Relaxed crystal structures

Nb6InAl (F4132), relaxed in r2SCAN:
{"group": "F4_132", "cell": {"a": 10.511}, "sites": [["Nb", "48g", 0.125, 0.0079, 0.2421], ["Al", "8a", 0, 0, 0], ["In", "8b", 0.5, 0.5, 0.5]]}
